Relaxed surfaces of Zr2Hf2Co2In5 (P2/m)

Miller indices refer to the conventional cell with roughly a = 7.5 Å, b = 3.2 Å, c = 9.1 Å, beta = 95.6°. A slab's termination, or an adsorbate's site, needn't be the most stable one. Unless it was free, the lattice is the bulk crystal's, which may come from another functional.

A (001) slab (4 Co, 4 Hf, 10 In and 4 Zr atoms), relaxed in RPBE:
22
Lattice="3.3077 0 0 0 15.302 0 0 0 24.1294" pbc="T T F"
In 1.654 14.503 7.53
In 1.654 11.532 8.16
In 1.654 4.054 8.735
Hf 0 9.099 9.064
Hf 0 1.522 9.22
In 1.654 6.752 10.376
In 1.654 14.542 10.633
Co 1.654 9.759 10.747
Co 1.654 2.088 11.014
Zr 0 11.817 11.257
Zr 0 4.212 11.583
Zr 0 8.65 12.546
Zr 0 1.045 12.872
Co 1.654 10.775 13.115
Co 1.654 3.104 13.382
In 1.654 13.623 13.496
In 1.654 6.111 13.753
Hf 0 11.341 14.909
Hf 0 3.764 15.066
In 1.654 8.809 15.395
In 1.654 1.331 15.97
In 1.654 13.662 16.6

A (001) slab with N added as an adsorbate (8 Co, 8 Hf, 20 In, 1 N and 8 Zr atoms), relaxed in RPBE with the first 22 atoms held:
45
Lattice="6.6154 0 0 0 15.302 0 0 0 24.1294" pbc="T T F"
In 1.654 14.503 6.28
In 4.962 14.503 6.28
In 1.654 11.532 6.91
In 4.962 11.532 6.91
In 1.654 4.054 7.485
In 4.962 4.054 7.485
Hf 0 9.099 7.814
Hf 3.308 9.099 7.814
Hf 0 1.522 7.97
Hf 3.308 1.522 7.97
In 1.654 6.752 9.126
In 4.962 6.752 9.126
In 1.654 14.542 9.383
In 4.962 14.542 9.383
Co 1.654 9.759 9.497
Co 4.962 9.759 9.497
Co 1.654 2.088 9.764
Co 4.962 2.088 9.764
Zr 0 11.817 10.007
Zr 3.308 11.817 10.007
Zr 0 4.212 10.333
Zr 3.308 4.212 10.333
Zr 3.311 8.632 11.303
Zr 6.612 8.632 11.303
Zr 0.011 1.103 11.607
Zr 3.297 1.103 11.607
Co 1.654 10.722 11.862
Co 4.962 10.745 11.853
Co 1.654 3.194 12.061
Co 4.962 3.173 12.097
In 1.654 13.613 12.296
In 4.962 13.648 12.331
In 1.654 6.044 12.43
In 4.962 6.025 12.552
Hf 0.002 11.293 13.66
Hf 3.305 11.293 13.66
Hf 0.112 3.614 14.034
Hf 3.196 3.614 14.034
In 1.654 8.764 14.143
In 4.962 8.758 14.131
In 4.962 0.987 14.389
In 1.654 0.91 14.517
N 1.654 3.381 15.259
In 1.654 13.342 15.502
In 4.962 13.387 15.51

A (001) slab (8 Co, 8 Hf, 20 In and 8 Zr atoms), relaxed in RPBE with the first 22 atoms held:
44
Lattice="6.6154 0 0 0 15.302 0 0 0 24.1294" pbc="T T F"
In 1.654 14.503 6.28
In 4.962 14.503 6.28
In 1.654 11.532 6.91
In 4.962 11.532 6.91
In 1.654 4.054 7.485
In 4.962 4.054 7.485
Hf 0 9.099 7.814
Hf 3.308 9.099 7.814
Hf 0 1.522 7.97
Hf 3.308 1.522 7.97
In 1.654 6.752 9.126
In 4.962 6.752 9.126
In 1.654 14.542 9.383
In 4.962 14.542 9.383
Co 1.654 9.759 9.497
Co 4.962 9.759 9.497
Co 1.654 2.088 9.764
Co 4.962 2.088 9.764
Zr 0 11.817 10.007
Zr 3.308 11.817 10.007
Zr 0 4.212 10.333
Zr 3.308 4.212 10.333
Zr 3.306 8.648 11.291
Zr 6.614 8.643 11.291
Zr 0.001 1.036 11.622
Zr 3.309 1.05 11.623
Co 1.648 10.775 11.862
Co 4.967 10.775 11.862
Co 1.623 3.116 12.127
Co 4.996 3.106 12.129
In 1.654 13.62 12.229
In 4.958 13.619 12.233
In 1.657 6.105 12.487
In 4.96 6.106 12.496
Hf 3.306 11.35 13.65
Hf 0 11.354 13.658
Hf 3.313 3.751 13.794
Hf 6.613 3.769 13.842
In 1.651 8.815 14.134
In 4.959 8.817 14.133
In 1.658 1.334 14.706
In 4.96 1.344 14.736
In 1.656 13.677 15.328
In 4.961 13.678 15.331
